Relaxed structures from a DFT study of these cases:
- pyridine adsorbed on wurtzite CoO(0001) with 5.7 bridging OH per nm² (a model of cobalt's native oxide)
- the reaction pyridine → C5H4N* + H* (by C-H scission) on wurtzite CoO(0001) with 5.7 bridging OH per nm² (a model of cobalt's native oxide)

They can include metastable forms and reference structures, such as a clean host or a free molecule. Learned potentials proposed many of the starting structures, and made any amorphous part.

A slab (C5Co48H21NO56), relaxed in r2SCAN+rVV10 with the first 40 atoms held:
131
Lattice="12.7368 0 0 -6.3684 11.0304 0 0 0 27.5" pbc="T T F"
H 1.754 0.906 6.001
H 8.122 0.905 6.001
H 0.161 3.662 6
H 6.529 3.664 6.001
H -1.429 6.42 6.001
H 4.937 6.42 6.001
H -3.023 9.176 6.001
H 3.343 9.178 6.001
O 1.616 0.842 6.953
O 7.983 0.842 6.953
O 4.662 0.851 7.036
O 11.029 0.853 7.035
O 0.023 3.598 6.952
O 3.07 3.609 7.035
O 6.391 3.6 6.953
O 9.437 3.61 7.036
O -1.568 6.356 6.953
O 1.477 6.366 7.036
O 4.799 6.357 6.953
O 7.845 6.368 7.035
O -3.161 9.113 6.953
O -0.115 9.124 7.035
O 3.206 9.114 6.953
O 6.253 9.126 7.036
Co -0.131 1.685 7.573
Co 6.238 1.686 7.574
Co -1.722 4.443 7.574
Co 4.645 4.444 7.574
Co -3.314 7.199 7.574
Co 3.053 7.201 7.574
Co -4.906 9.958 7.574
Co 1.46 9.959 7.574
Co 3.228 1.888 7.74
Co 9.595 1.89 7.74
Co 1.635 4.645 7.739
Co 8.002 4.647 7.74
Co 0.044 7.403 7.741
Co 6.411 7.405 7.74
Co -1.55 10.16 7.74
Co 4.818 10.162 7.739
O 6.336 1.761 9.519
O -0.079 1.917 9.517
O 4.759 4.519 9.514
O -1.635 4.61 9.531
O 3.175 7.283 9.507
O -3.245 7.39 9.521
O 1.554 10.065 9.517
O -4.865 10.191 9.525
O 3.208 1.767 9.715
O 9.483 1.924 9.676
O 1.661 4.554 9.705
O 7.942 4.673 9.692
O 0.028 7.304 9.703
O 6.36 7.419 9.701
O -1.551 10.062 9.7
O 4.764 10.142 9.676
Co 6.368 3.608 10.126
Co 4.774 6.364 10.126
Co 3.153 9.137 10.1
Co -3.271 9.243 10.127
Co 7.934 0.868 10.201
Co 1.482 0.989 10.209
Co -0.045 3.74 10.232
Co -1.665 6.447 10.188
Co 11.082 0.989 10.255
Co 4.815 0.867 10.394
Co 3.237 3.611 10.376
Co 9.533 3.762 10.393
Co 1.634 6.401 10.36
Co 7.951 6.512 10.392
Co 0.039 9.145 10.38
Co 6.354 9.266 10.383
O 6.45 3.414 12.031
O 4.85 6.165 12.037
O 3.226 8.951 12.001
O -3.37 9.344 12.045
O 8.05 0.698 12.101
O -1.761 6.472 12.108
O 10.982 0.941 12.197
O 1.348 1.161 12.157
O 0.051 3.859 12.169
O 9.482 3.849 12.338
O 1.702 6.38 12.348
O 4.89 0.779 12.395
O 3.333 3.497 12.376
O 7.892 6.583 12.386
O 0.105 9.062 12.375
O 6.308 9.327 12.379
Co -0.267 2.034 12.74
Co 4.999 4.415 12.843
Co 7.798 4.653 12.842
Co 3.388 7.221 12.78
Co -3.208 7.554 12.823
Co 1.775 9.964 12.848
Co 4.574 10.146 12.824
Co -4.838 10.347 12.831
Co 3.159 1.612 12.883
Co 6.564 1.686 12.883
Co 1.724 4.507 12.878
Co -0.05 7.162 12.86
Co 6.182 7.413 12.852
Co -1.621 9.904 12.852
Co 9.442 1.929 13.02
Co -1.591 4.724 13.057
O -1.561 2.809 14.102
O 2.554 0.279 14.233
O 4.737 7.53 14.243
O -2.238 8.599 14.223
O 7.899 2.039 14.308
O 6.367 4.751 14.256
O -0.599 5.967 14.34
O 3.178 10.204 14.262
H 4.582 8.339 14.747
H 6.241 5.539 14.797
H -1.643 8.09 14.787
H -3.207 10.771 14.755
H 1.028 2.47 14.923
H 7.73 2.808 14.864
N 2.061 4.264 14.87
H 0.077 5.603 14.919
H 3.063 10.953 14.858
H 3.201 5.998 15.012
H -1.508 2.776 15.06
C 1.742 3.094 15.452
C 2.95 5.059 15.497
C 2.295 2.678 16.651
C 3.539 4.714 16.701
H 2.015 1.713 17.053
H 4.253 5.391 17.152
C 3.211 3.501 17.29
H 3.667 3.199 18.225

A slab (C5Co48H21NO56), relaxed in r2SCAN+rVV10 with the first 40 atoms held:
131
Lattice="12.7368 0 0 -6.3684 11.0304 0 0 0 27.5" pbc="T T F"
H 1.754 0.906 6.001
H 8.122 0.905 6.001
H 0.161 3.662 6
H 6.529 3.664 6.001
H -1.429 6.42 6.001
H 4.937 6.42 6.001
H -3.023 9.176 6.001
H 3.343 9.178 6.001
O 1.616 0.842 6.953
O 7.983 0.842 6.953
O 4.662 0.851 7.036
O 11.029 0.853 7.035
O 0.023 3.598 6.952
O 3.07 3.609 7.035
O 6.391 3.6 6.953
O 9.437 3.61 7.036
O -1.568 6.356 6.953
O 1.477 6.366 7.036
O 4.799 6.357 6.953
O 7.845 6.368 7.035
O -3.161 9.113 6.953
O -0.115 9.124 7.035
O 3.206 9.114 6.953
O 6.253 9.126 7.036
Co -0.131 1.685 7.573
Co 6.238 1.686 7.574
Co -1.722 4.443 7.574
Co 4.645 4.444 7.574
Co -3.314 7.199 7.574
Co 3.053 7.201 7.574
Co -4.906 9.958 7.574
Co 1.46 9.959 7.574
Co 3.228 1.888 7.74
Co 9.595 1.89 7.74
Co 1.635 4.645 7.739
Co 8.002 4.647 7.74
Co 0.044 7.403 7.741
Co 6.411 7.405 7.74
Co -1.55 10.16 7.74
Co 4.818 10.162 7.739
O 6.336 1.766 9.52
O -0.062 1.887 9.519
O 4.754 4.528 9.514
O -1.67 4.658 9.512
O 3.163 7.293 9.513
O -3.266 7.418 9.51
O 1.571 10.049 9.513
O -4.863 10.189 9.515
O 3.256 1.797 9.703
O 9.546 1.919 9.701
O 1.656 4.549 9.7
O 7.949 4.677 9.701
O 0.061 7.31 9.704
O 6.357 7.436 9.696
O -1.53 10.079 9.706
O 4.752 10.194 9.698
Co 7.951 0.869 10.118
Co 6.36 3.616 10.123
Co -0.067 3.741 10.128
Co 4.768 6.377 10.113
Co -1.666 6.505 10.133
Co 3.17 9.137 10.136
Co -3.259 9.27 10.12
Co 1.545 0.998 10.183
Co 4.817 0.878 10.439
Co 11.136 1.011 10.386
Co 3.237 3.621 10.418
Co 9.538 3.768 10.383
Co 1.646 6.384 10.388
Co 7.944 6.528 10.384
Co 0.05 9.149 10.39
Co 6.346 9.288 10.37
O 8.061 0.66 12.021
O 6.469 3.415 12.027
O -0.162 3.837 12.045
O 4.87 6.196 12.017
O -1.756 6.611 12.049
O 3.256 8.926 12.04
O -3.349 9.361 12.034
O 1.518 1.129 12.1
O 4.891 0.776 12.438
O 11.098 1.068 12.386
O 3.306 3.576 12.395
O 9.505 3.826 12.382
O 1.712 6.296 12.39
O 7.9 6.596 12.38
O 0.12 9.053 12.39
O 6.284 9.344 12.364
Co 6.581 1.658 12.822
Co -0.018 2.057 12.833
Co 1.582 4.392 12.849
Co 5 4.447 12.811
Co 7.796 4.673 12.84
Co -1.625 4.832 12.836
Co 3.391 7.177 12.841
Co -3.231 7.594 12.838
Co 1.79 9.947 12.844
Co -4.84 10.341 12.805
Co 9.381 1.908 12.851
Co -0.013 7.156 12.864
Co 6.184 7.434 12.855
Co -1.617 9.909 12.86
Co 4.579 10.183 12.855
Co 3.183 1.665 13.176
O 6.391 4.761 14.235
O -0.656 5.871 14.239
O -2.246 8.621 14.243
O 2.404 0.173 14.323
O 7.967 1.964 14.253
O 0.903 3.128 14.253
O 4.764 7.479 14.265
O 3.164 10.261 14.259
H 9.394 0.014 14.803
H 7.821 2.747 14.798
H -0.068 5.359 14.806
H 6.262 5.54 14.787
H -1.655 8.106 14.804
H 4.621 8.256 14.818
N 4.207 2.367 14.94
H 1.413 2.662 14.923
H -3.429 10.623 14.877
H 3.209 4.171 15.014
H 5.273 0.607 15.057
C 3.922 3.536 15.532
C 5.078 1.554 15.551
C 5.7 1.876 16.747
C 4.483 3.93 16.735
H 6.412 1.187 17.183
H 4.214 4.887 17.162
C 5.396 3.088 17.352
H 5.865 3.37 18.287

A slab (C5Co48H21NO56), relaxed in r2SCAN+rVV10 with the first 40 atoms held:
131
Lattice="12.7368 0 0 -6.3684 11.0304 0 0 0 27.5" pbc="T T F"
H 1.754 0.906 6.001
H 8.122 0.905 6.001
H 0.161 3.662 6
H 6.529 3.664 6.001
H -1.429 6.42 6.001
H 4.937 6.42 6.001
H -3.023 9.176 6.001
H 3.343 9.178 6.001
O 1.616 0.842 6.953
O 7.983 0.842 6.953
O 4.662 0.851 7.036
O 11.029 0.853 7.035
O 0.023 3.598 6.952
O 3.07 3.609 7.035
O 6.391 3.6 6.953
O 9.437 3.61 7.036
O -1.568 6.356 6.953
O 1.477 6.366 7.036
O 4.799 6.357 6.953
O 7.845 6.368 7.035
O -3.161 9.113 6.953
O -0.115 9.124 7.035
O 3.206 9.114 6.953
O 6.253 9.126 7.036
Co -0.131 1.685 7.573
Co 6.238 1.686 7.574
Co -1.722 4.443 7.574
Co 4.645 4.444 7.574
Co -3.314 7.199 7.574
Co 3.053 7.201 7.574
Co -4.906 9.958 7.574
Co 1.46 9.959 7.574
Co 3.228 1.888 7.74
Co 9.595 1.89 7.74
Co 1.635 4.645 7.739
Co 8.002 4.647 7.74
Co 0.044 7.403 7.741
Co 6.411 7.405 7.74
Co -1.55 10.16 7.74
Co 4.818 10.162 7.739
O 6.346 1.777 9.514
O 4.757 4.549 9.514
O -1.664 4.662 9.519
O 3.158 7.291 9.515
O -3.267 7.417 9.507
O 1.553 10.062 9.51
O -4.86 10.169 9.525
O -0.016 1.845 9.551
O 3.202 1.779 9.732
O 9.559 1.917 9.703
O 1.625 4.551 9.694
O 7.948 4.653 9.693
O 0.033 7.3 9.706
O 6.352 7.403 9.674
O -1.531 10.067 9.693
O 4.687 10.213 9.671
Co 7.96 0.875 10.123
Co 6.355 3.624 10.13
Co -0.082 3.711 10.135
Co 3.139 9.134 10.148
Co -3.253 9.251 10.14
Co 4.763 6.396 10.161
Co -1.691 6.506 10.19
Co 1.533 0.925 10.312
Co 3.225 3.642 10.349
Co 6.284 9.266 10.272
Co 4.821 0.869 10.372
Co 11.142 1.006 10.403
Co 9.543 3.767 10.384
Co 1.632 6.393 10.377
Co 7.941 6.513 10.37
Co 0.045 9.141 10.383
O 8.06 0.688 12.03
O 6.421 3.42 12.041
O 3.178 8.936 12.049
O -3.279 9.411 12.048
O -0.183 3.792 12.057
O 4.885 6.258 12.061
O -1.827 6.647 12.102
O 6.109 9.333 12.197
O 1.563 0.936 12.318
O 3.292 3.61 12.344
O 7.902 6.535 12.321
O 4.918 0.777 12.37
O 11.12 1.084 12.404
O 9.489 3.827 12.382
O 1.697 6.31 12.371
O 0.123 9.048 12.374
Co 6.589 1.678 12.842
Co 1.553 4.426 12.838
Co 4.975 4.501 12.783
Co 7.769 4.671 12.837
Co -1.645 4.843 12.825
Co -4.924 10.085 12.762
Co 4.518 10.188 12.847
Co 3.28 1.73 12.87
Co 9.396 1.922 12.859
Co 0.022 2.037 12.88
Co -0.042 7.156 12.854
Co 3.368 7.206 12.865
Co -1.584 9.907 12.874
Co 1.75 9.976 12.863
Co 6.235 7.458 13.017
Co -3.324 7.616 13.01
O 7.742 8.574 14.079
O -0.634 5.841 14.225
O 7.962 1.999 14.262
O 0.956 3.161 14.253
O 6.334 4.765 14.253
O 4.68 7.523 14.313
O -2.119 8.633 14.287
O 3.124 10.305 14.267
H 9.353 0.064 14.805
H 1.607 2.767 14.841
H 7.832 2.792 14.797
H -0.031 5.32 14.768
H 6.201 5.548 14.802
H -1.463 8.121 14.774
N 3.613 1.515 14.871
H 4.511 8.288 14.874
H 4.815 3.211 14.964
H -4.785 8.573 15.015
H -3.85 10.793 14.97
C 3.269 0.364 15.475
C 4.549 2.283 15.463
C 5.167 1.925 16.647
C -2.525 10.969 16.661
H 5.921 2.578 17.067
H -2.825 10.02 17.083
C 4.814 0.729 17.258
H 5.293 0.416 18.177

A slab (C5Co48H21NO56), relaxed in r2SCAN+rVV10 with the first 40 atoms held:
131
Lattice="12.7368 0 0 -6.3684 11.0304 0 0 0 27.5" pbc="T T F"
H 1.754 0.906 6.001
H 8.122 0.905 6.001
H 0.161 3.662 6
H 6.529 3.664 6.001
H -1.429 6.42 6.001
H 4.937 6.42 6.001
H -3.023 9.176 6.001
H 3.343 9.178 6.001
O 1.616 0.842 6.953
O 7.983 0.842 6.953
O 4.662 0.851 7.036
O 11.029 0.853 7.035
O 0.023 3.598 6.952
O 3.07 3.609 7.035
O 6.391 3.6 6.953
O 9.437 3.61 7.036
O -1.568 6.356 6.953
O 1.477 6.366 7.036
O 4.799 6.357 6.953
O 7.845 6.368 7.035
O -3.161 9.113 6.953
O -0.115 9.124 7.035
O 3.206 9.114 6.953
O 6.253 9.126 7.036
Co -0.131 1.685 7.573
Co 6.238 1.686 7.574
Co -1.722 4.443 7.574
Co 4.645 4.444 7.574
Co -3.314 7.199 7.574
Co 3.053 7.201 7.574
Co -4.906 9.958 7.574
Co 1.46 9.959 7.574
Co 3.228 1.888 7.74
Co 9.595 1.89 7.74
Co 1.635 4.645 7.739
Co 8.002 4.647 7.74
Co 0.044 7.403 7.741
Co 6.411 7.405 7.74
Co -1.55 10.16 7.74
Co 4.818 10.162 7.739
O 6.334 1.765 9.519
O -0.079 1.92 9.517
O 4.758 4.522 9.514
O -1.636 4.613 9.532
O 3.175 7.287 9.507
O -3.245 7.392 9.521
O 1.552 10.07 9.517
O -4.866 10.194 9.524
O 3.208 1.769 9.715
O 9.482 1.926 9.675
O 1.662 4.556 9.705
O 7.941 4.675 9.692
O 0.027 7.306 9.703
O 6.36 7.421 9.701
O -1.551 10.064 9.7
O 4.762 10.145 9.675
Co 6.366 3.612 10.128
Co 4.773 6.368 10.128
Co 3.151 9.141 10.1
Co -3.272 9.246 10.126
Co 7.933 0.873 10.202
Co 1.482 0.993 10.21
Co -0.045 3.743 10.231
Co -1.666 6.45 10.189
Co 11.081 0.993 10.256
Co 4.815 0.869 10.394
Co 3.236 3.613 10.379
Co 9.532 3.764 10.393
Co 1.634 6.404 10.359
Co 7.951 6.513 10.391
Co 0.039 9.147 10.38
Co 6.352 9.268 10.381
O 6.449 3.416 12.033
O 4.852 6.167 12.039
O 3.226 8.954 12.001
O -3.368 9.346 12.044
O 8.051 0.701 12.101
O -1.761 6.475 12.111
O 10.982 0.945 12.198
O 1.35 1.164 12.159
O 0.054 3.862 12.168
O 9.482 3.85 12.339
O 1.704 6.382 12.348
O 4.892 0.781 12.396
O 3.334 3.498 12.379
O 7.893 6.587 12.387
O 0.107 9.063 12.375
O 6.307 9.331 12.376
Co -0.265 2.038 12.741
Co 5 4.419 12.846
Co 7.799 4.657 12.842
Co 3.39 7.225 12.781
Co -3.207 7.556 12.826
Co 1.776 9.968 12.848
Co 4.575 10.15 12.824
Co -4.836 10.348 12.827
Co 3.162 1.613 12.887
Co 6.565 1.688 12.884
Co 1.724 4.51 12.879
Co -0.048 7.164 12.859
Co 6.183 7.419 12.852
Co -1.619 9.905 12.852
Co 9.443 1.934 13.022
Co -1.589 4.727 13.056
O -1.556 2.814 14.103
O 2.559 0.274 14.232
O 4.74 7.537 14.242
O -2.238 8.604 14.225
O 7.901 2.037 14.311
O 6.371 4.752 14.259
O -0.593 5.968 14.34
O 3.179 10.206 14.264
H 4.584 8.347 14.744
H -3.201 10.759 14.747
H 6.246 5.542 14.797
H -1.64 8.097 14.786
H 1.068 2.456 14.918
H 7.733 2.807 14.866
N 2.073 4.266 14.867
H 0.088 5.599 14.911
H 3.063 10.957 14.856
H 3.185 6.016 15.013
H -1.499 2.785 15.061
C 1.789 3.08 15.437
C 2.964 5.064 15.487
C 2.384 2.649 16.61
C 3.595 4.706 16.665
H 2.134 1.671 16.998
H 4.309 5.387 17.108
C 3.307 3.474 17.237
H 3.798 3.16 18.15

A slab (C5Co48H21NO56), relaxed in r2SCAN+rVV10 with the first 40 atoms held:
131
Lattice="12.7368 0 0 -6.3684 11.0304 0 0 0 27.5" pbc="T T F"
H 1.754 0.906 6.001
H 8.122 0.905 6.001
H 0.161 3.662 6
H 6.529 3.664 6.001
H -1.429 6.42 6.001
H 4.937 6.42 6.001
H -3.023 9.176 6.001
H 3.343 9.178 6.001
O 1.616 0.842 6.953
O 7.983 0.842 6.953
O 4.662 0.851 7.036
O 11.029 0.853 7.035
O 0.023 3.598 6.952
O 3.07 3.609 7.035
O 6.391 3.6 6.953
O 9.437 3.61 7.036
O -1.568 6.356 6.953
O 1.477 6.366 7.036
O 4.799 6.357 6.953
O 7.845 6.368 7.035
O -3.161 9.113 6.953
O -0.115 9.124 7.035
O 3.206 9.114 6.953
O 6.253 9.126 7.036
Co -0.131 1.685 7.573
Co 6.238 1.686 7.574
Co -1.722 4.443 7.574
Co 4.645 4.444 7.574
Co -3.314 7.199 7.574
Co 3.053 7.201 7.574
Co -4.906 9.958 7.574
Co 1.46 9.959 7.574
Co 3.228 1.888 7.74
Co 9.595 1.89 7.74
Co 1.635 4.645 7.739
Co 8.002 4.647 7.74
Co 0.044 7.403 7.741
Co 6.411 7.405 7.74
Co -1.55 10.16 7.74
Co 4.818 10.162 7.739
O 6.326 1.769 9.522
O -0.076 1.891 9.518
O 4.779 4.545 9.505
O -1.67 4.65 9.517
O 3.173 7.298 9.513
O -3.257 7.405 9.512
O 1.573 10.057 9.514
O -4.859 10.156 9.507
O 3.246 1.793 9.694
O 9.536 1.918 9.705
O 1.659 4.555 9.703
O 7.962 4.675 9.703
O 0.058 7.316 9.706
O 6.365 7.432 9.701
O -1.529 10.091 9.707
O 4.765 10.2 9.701
Co 7.938 0.874 10.136
Co 1.538 0.973 10.126
Co 6.371 3.618 10.127
Co -0.066 3.741 10.127
Co 4.776 6.384 10.135
Co -1.661 6.496 10.145
Co 3.176 9.147 10.129
Co -3.247 9.258 10.119
Co 11.123 1.013 10.396
Co 3.26 3.626 10.376
Co 9.54 3.763 10.403
Co 1.651 6.397 10.379
Co 7.95 6.523 10.392
Co 0.049 9.159 10.39
Co 6.348 9.28 10.386
Co 4.807 0.889 10.451
O 8.018 0.673 12.041
O 1.46 1.019 12.032
O 6.488 3.422 12.028
O 4.87 6.185 12.039
O 3.261 8.946 12.032
O -3.33 9.332 12.03
O -0.129 3.849 12.058
O -1.746 6.581 12.065
O 3.367 3.55 12.338
O 4.815 0.822 12.45
O 11.075 1.086 12.404
O 9.518 3.825 12.408
O 1.717 6.33 12.385
O 7.907 6.588 12.392
O 0.107 9.071 12.388
O 6.287 9.339 12.38
Co 0.004 2.039 12.74
Co 6.522 1.667 12.844
Co 1.637 4.424 12.783
Co 5.012 4.429 12.837
Co 3.4 7.202 12.842
Co -3.214 7.578 12.849
Co 1.782 9.952 12.84
Co -4.813 10.294 12.834
Co 9.346 1.909 12.885
Co 7.8 4.67 12.864
Co -1.602 4.814 12.863
Co -0.015 7.175 12.866
Co 6.19 7.428 12.865
Co -1.626 9.946 12.873
Co 4.584 10.192 12.863
Co 3.055 1.712 13.13
O 1.41 2.873 14.015
O -2.234 8.621 14.244
O 2.531 0.148 14.298
O 7.906 1.988 14.26
O 6.381 4.736 14.262
O -0.62 5.875 14.259
O 4.767 7.51 14.264
O 3.157 10.252 14.252
H 7.748 2.774 14.796
H 6.236 5.506 14.824
H -1.64 8.132 14.824
H 4.615 8.294 14.805
H -3.23 10.594 14.768
H 3.036 11.02 14.822
H 0.963 2.867 14.887
H 0.012 5.457 14.852
H 0.737 0.649 15.835
N -0.427 2.343 15.99
C -0.231 1.029 16.158
H -1.74 3.922 16.163
C -1.612 2.855 16.33
C 11.537 0.19 16.689
H 5.373 10.163 16.807
C 10.096 2.089 16.862
C 10.31 0.73 17.051
H 9.149 2.548 17.116
H 9.528 0.101 17.46

A slab (C5Co48H21NO56), relaxed in r2SCAN+rVV10 with the first 40 atoms held:
131
Lattice="12.7368 0 0 -6.3684 11.0304 0 0 0 27.5" pbc="T T F"
H 1.754 0.906 6.001
H 8.122 0.905 6.001
H 0.161 3.662 6
H 6.529 3.664 6.001
H -1.429 6.42 6.001
H 4.937 6.42 6.001
H -3.023 9.176 6.001
H 3.343 9.178 6.001
O 1.616 0.842 6.953
O 7.983 0.842 6.953
O 4.662 0.851 7.036
O 11.029 0.853 7.035
O 0.023 3.598 6.952
O 3.07 3.609 7.035
O 6.391 3.6 6.953
O 9.437 3.61 7.036
O -1.568 6.356 6.953
O 1.477 6.366 7.036
O 4.799 6.357 6.953
O 7.845 6.368 7.035
O -3.161 9.113 6.953
O -0.115 9.124 7.035
O 3.206 9.114 6.953
O 6.253 9.126 7.036
Co -0.131 1.685 7.573
Co 6.238 1.686 7.574
Co -1.722 4.443 7.574
Co 4.645 4.444 7.574
Co -3.314 7.199 7.574
Co 3.053 7.201 7.574
Co -4.906 9.958 7.574
Co 1.46 9.959 7.574
Co 3.228 1.888 7.74
Co 9.595 1.89 7.74
Co 1.635 4.645 7.739
Co 8.002 4.647 7.74
Co 0.044 7.403 7.741
Co 6.411 7.405 7.74
Co -1.55 10.16 7.74
Co 4.818 10.162 7.739
O 6.353 1.774 9.513
O -0.08 1.894 9.508
O 4.761 4.531 9.514
O -1.673 4.662 9.512
O 3.167 7.285 9.516
O -3.261 7.411 9.512
O 1.575 10.035 9.517
O -4.855 10.169 9.511
O 3.249 1.793 9.703
O 9.542 1.916 9.699
O 1.661 4.555 9.702
O 7.946 4.679 9.701
O 0.065 7.303 9.708
O 6.36 7.432 9.704
O -1.521 10.062 9.703
O 4.766 10.188 9.702
Co 7.955 0.856 10.12
Co 1.523 0.985 10.131
Co 6.363 3.62 10.134
Co -0.067 3.744 10.116
Co 4.772 6.377 10.132
Co 3.182 9.129 10.137
Co -3.25 9.259 10.132
Co -1.662 6.507 10.153
Co 4.834 0.869 10.392
Co 11.13 1.007 10.386
Co 3.242 3.63 10.396
Co 9.535 3.766 10.377
Co 1.649 6.387 10.409
Co 7.951 6.526 10.395
Co 0.055 9.136 10.409
Co 6.356 9.28 10.39
O 8.043 0.663 12.023
O 1.432 1.092 12.043
O 6.449 3.416 12.037
O -0.147 3.836 12.027
O 4.863 6.178 12.038
O 3.283 8.933 12.046
O -3.343 9.36 12.041
O -1.757 6.613 12.069
O 4.903 0.778 12.388
O 11.087 1.078 12.382
O 3.306 3.539 12.394
O 9.48 3.822 12.372
O 1.726 6.306 12.407
O 7.921 6.586 12.394
O 0.124 9.049 12.41
O 6.314 9.343 12.389
Co 6.573 1.667 12.845
Co -0.037 2.073 12.841
Co 4.978 4.428 12.849
Co -1.638 4.805 12.805
Co 6.204 7.419 12.847
Co 1.802 9.946 12.826
Co -4.809 10.347 12.84
Co 3.173 1.636 12.866
Co 9.366 1.909 12.851
Co 1.576 4.405 12.881
Co 7.773 4.669 12.86
Co -0.021 7.146 12.924
Co 3.402 7.185 12.865
Co -3.213 7.602 12.886
Co -1.605 9.912 12.886
Co 4.603 10.193 12.853
O 2.526 0.356 14.237
O 0.948 3.097 14.242
O -0.618 5.752 14.188
O 3.176 10.3 14.244
O 7.952 1.967 14.256
O 6.356 4.743 14.256
O 4.812 7.487 14.271
O -2.298 8.692 14.259
H 9.4 0.056 14.784
H 1.534 2.586 14.811
H 7.813 2.727 14.832
H -0.048 5.247 14.779
H 6.219 5.516 14.816
H 4.747 8.273 14.824
H -3.261 10.869 14.807
H -1.816 8.376 15.045
H 0.493 9.505 15.45
H 2.695 8.413 15.503
C 1.845 7.906 15.942
C 0.604 8.526 15.913
N -0.507 7.984 16.42
C 1.947 6.657 16.543
H 2.899 6.139 16.571
C -0.393 6.792 17.008
C 0.807 6.096 17.103
H -1.309 6.365 17.404
H 0.836 5.128 17.588

A slab (Co48H16O56), relaxed in r2SCAN+rVV10 with the first 40 atoms held:
120
Lattice="12.7368 0 0 -6.3684 11.0304 0 0 0 27.5" pbc="T T F"
H 1.754 0.906 6.001
H 8.122 0.905 6.001
H 0.161 3.662 6
H 6.529 3.664 6.001
H -1.429 6.42 6.001
H 4.937 6.42 6.001
H -3.023 9.176 6.001
H 3.343 9.178 6.001
O 1.616 0.842 6.953
O 7.983 0.842 6.953
O 4.662 0.851 7.036
O 11.029 0.853 7.035
O 0.023 3.598 6.952
O 3.07 3.609 7.035
O 6.391 3.6 6.953
O 9.437 3.61 7.036
O -1.568 6.356 6.953
O 1.477 6.366 7.036
O 4.799 6.357 6.953
O 7.845 6.368 7.035
O -3.161 9.113 6.953
O -0.115 9.124 7.035
O 3.206 9.114 6.953
O 6.253 9.126 7.036
Co -0.131 1.685 7.573
Co 6.238 1.686 7.574
Co -1.722 4.443 7.574
Co 4.645 4.444 7.574
Co -3.314 7.199 7.574
Co 3.053 7.201 7.574
Co -4.906 9.958 7.574
Co 1.46 9.959 7.574
Co 3.228 1.888 7.74
Co 9.595 1.89 7.74
Co 1.635 4.645 7.739
Co 8.002 4.647 7.74
Co 0.044 7.403 7.741
Co 6.411 7.405 7.74
Co -1.55 10.16 7.74
Co 4.818 10.162 7.739
O 6.335 1.765 9.52
O -0.078 1.912 9.519
O 4.77 4.529 9.515
O -1.643 4.618 9.529
O 3.182 7.295 9.504
O -3.246 7.395 9.521
O 1.555 10.067 9.518
O -4.867 10.194 9.525
O 3.213 1.765 9.718
O 9.493 1.922 9.677
O 1.659 4.558 9.699
O 7.944 4.673 9.692
O 0.012 7.316 9.7
O 6.361 7.421 9.701
O -1.553 10.07 9.7
O 4.759 10.143 9.678
Co 6.373 3.61 10.137
Co 4.774 6.376 10.141
Co 3.151 9.144 10.124
Co -3.272 9.248 10.13
Co 7.937 0.873 10.197
Co 1.486 0.99 10.217
Co -0.062 3.734 10.207
Co -1.674 6.451 10.2
Co 11.084 0.984 10.275
Co 3.254 3.607 10.344
Co 1.627 6.43 10.328
Co 4.821 0.869 10.409
Co 9.531 3.761 10.396
Co 7.952 6.513 10.39
Co 0.036 9.157 10.385
Co 6.351 9.267 10.384
O 6.451 3.422 12.041
O 4.831 6.166 12.046
O 3.212 8.932 12.022
O -3.37 9.344 12.047
O 8.063 0.706 12.094
O -1.761 6.47 12.12
O 11.013 0.934 12.218
O 1.358 1.168 12.162
O 0.031 3.869 12.156
O 9.495 3.845 12.339
O 1.69 6.379 12.322
O 4.892 0.788 12.409
O 3.355 3.489 12.416
O 7.893 6.584 12.382
O 0.1 9.069 12.378
O 6.307 9.322 12.379
Co 1.766 4.48 12.522
Co -0.248 2.033 12.797
Co 7.817 4.656 12.849
Co 3.371 7.213 12.839
Co -3.211 7.554 12.83
Co 4.571 10.13 12.844
Co -4.84 10.345 12.836
Co 3.156 1.6 12.929
Co 6.575 1.691 12.885
Co 5.027 4.441 12.88
Co -0.053 7.171 12.869
Co 6.182 7.411 12.862
Co -1.627 9.911 12.87
Co 1.768 9.976 12.853
Co 9.464 1.927 13.028
Co -1.592 4.733 13.083
O -1.546 2.836 14.112
O 2.547 0.267 14.238
O 4.745 7.507 14.241
O -2.237 8.593 14.223
O 7.918 2.036 14.302
O 6.403 4.755 14.268
O -0.56 5.961 14.34
O 3.166 10.217 14.26
H 6.278 5.516 14.845
H -1.649 8.097 14.805
H 4.605 8.264 14.82
H -3.244 10.783 14.812
H 7.752 2.79 14.879
H 0.124 5.605 14.916
H 3.053 10.954 14.871
H -1.465 2.785 15.067
